Relaxed surfaces of LaPtCd2 (Cmcm)

Miller indices refer to the conventional cell with roughly a = 4.4 Å, b = 10.2 Å, c = 8.6 Å. A slab's termination, or an adsorbate's site, needn't be the most stable one. Unless it was free, the lattice is the bulk crystal's, which may come from another functional.

A (112) slab (12 Cd, 6 La and 6 Pt atoms), relaxed in RPBE:
24
Lattice="5.5837 0 0 -2.1853 11.915 0 0 0 23.0007" pbc="T T F"
Cd 3.185 1.971 7.876
Pt -0.344 11.37 8.153
Cd -0.515 8.552 8.369
La -0.596 5.023 8.46
Cd 2.223 7.143 8.644
La 2.355 10.647 8.642
Cd 0.458 1.852 9.15
Pt 2.144 4.317 9.163
Pt 3.35 8.772 10.849
Cd -0.521 11.146 10.911
La 3.255 2.41 11.275
Cd 3.364 5.888 11.37
Cd 0.52 4.44 11.631
La 0.629 7.917 11.726
Cd 2.22 11.097 12.09
Pt 0.534 1.555 12.152
Pt 1.74 6.011 13.838
Cd 3.427 8.475 13.851
Cd 1.662 3.185 14.357
La -0.655 11.596 14.359
La 4.481 5.305 14.54
Cd 4.4 1.776 14.632
Pt 2.043 10.873 14.847
Cd 0.7 8.357 15.125

A (112) slab with H added as an adsorbate (12 Cd, 1 H, 6 La and 6 Pt atoms), relaxed in RPBE with the first 14 atoms held:
25
Lattice="5.5837 0 0 -2.1853 11.915 0 0 0 23.0007" pbc="T T F"
Cd 3.185 1.971 6.626
Pt -0.344 11.37 6.903
Cd -0.515 8.552 7.119
La -0.596 5.023 7.21
Cd 2.223 7.143 7.394
La 2.355 10.647 7.392
Cd 0.458 1.852 7.9
Pt 2.144 4.317 7.913
Pt 3.35 8.772 9.599
Cd -0.521 11.146 9.661
La 3.255 2.41 10.025
Cd 3.364 5.888 10.12
Cd 0.52 4.44 10.381
La 0.629 7.917 10.476
Pt 0.534 1.557 10.919
Cd 2.207 11.065 10.916
Pt 1.739 6.045 12.591
Cd 3.397 8.55 12.579
Cd 1.649 3.232 13.102
La -0.69 11.618 13.193
La 4.479 5.377 13.295
Cd 4.375 1.85 13.35
Pt 2.011 10.956 13.737
Cd 0.691 8.414 13.856
H 1.86 11.264 15.32

A (112) slab with H added as an adsorbate (12 Cd, 1 H, 6 La and 6 Pt atoms), relaxed in RPBE with the first 14 atoms held:
25
Lattice="5.5837 0 0 -2.1853 11.915 0 0 0 23.0007" pbc="T T F"
Cd 3.185 1.971 6.626
Pt -0.344 11.37 6.903
Cd -0.515 8.552 7.119
La -0.596 5.023 7.21
Cd 2.223 7.143 7.394
La 2.355 10.647 7.392
Cd 0.458 1.852 7.9
Pt 2.144 4.317 7.913
Pt 3.35 8.772 9.599
Cd -0.521 11.146 9.661
La 3.255 2.41 10.025
Cd 3.364 5.888 10.12
Cd 0.52 4.44 10.381
La 0.629 7.917 10.476
Cd 2.211 11.093 10.835
Pt 0.5 1.549 10.928
Pt 1.759 6.061 12.566
Cd 3.425 8.496 12.61
Cd 1.698 3.231 13.037
La -0.66 11.573 13.075
La 4.561 5.302 13.315
Cd 4.318 1.8 13.409
Pt 2.049 10.923 13.61
Cd 0.723 8.389 13.855
H -0.042 3.294 14.236
